Relaxed surfaces of Ni2TaTe3 (P21/m)

Miller indices refer to the conventional cell with roughly a = 7.4 Å, b = 3.7 Å, c = 10.1 Å, beta = 106.5°. A slab's termination, or an adsorbate's site, needn't be the most stable one. Unless it was free, the lattice is the bulk crystal's, which may come from another functional.

A (10-1) slab (8 Ni, 4 Ta and 12 Te atoms), relaxed in r2SCAN+rVV10:
24
Lattice="3.6992 0 0 0 10.632 0 0 0 25.7377" pbc="T T F"
Te 2.774 4.229 7.448
Te 0.925 7.749 7.461
Te 2.774 0.593 7.703
Ni 2.774 6.493 8.656
Ta 2.774 9.026 9.296
Ni 0.925 0.564 9.402
Ni 2.774 2.549 9.351
Ta 0.925 4.723 9.461
Ni 0.925 7.261 10.123
Te 0.925 2.519 11.048
Te 2.774 5.988 11.295
Te 0.925 9.528 11.312
Te 2.774 1.104 14.426
Te 0.925 4.644 14.443
Te 2.774 8.113 14.69
Ni 2.774 3.371 15.615
Ta 2.774 5.909 16.277
Ni 2.774 10.068 16.336
Ta 0.925 1.606 16.442
Ni 0.925 8.083 16.386
Ni 0.925 4.139 17.082
Te 0.925 10.039 18.035
Te 2.774 2.883 18.277
Te 0.925 6.403 18.29
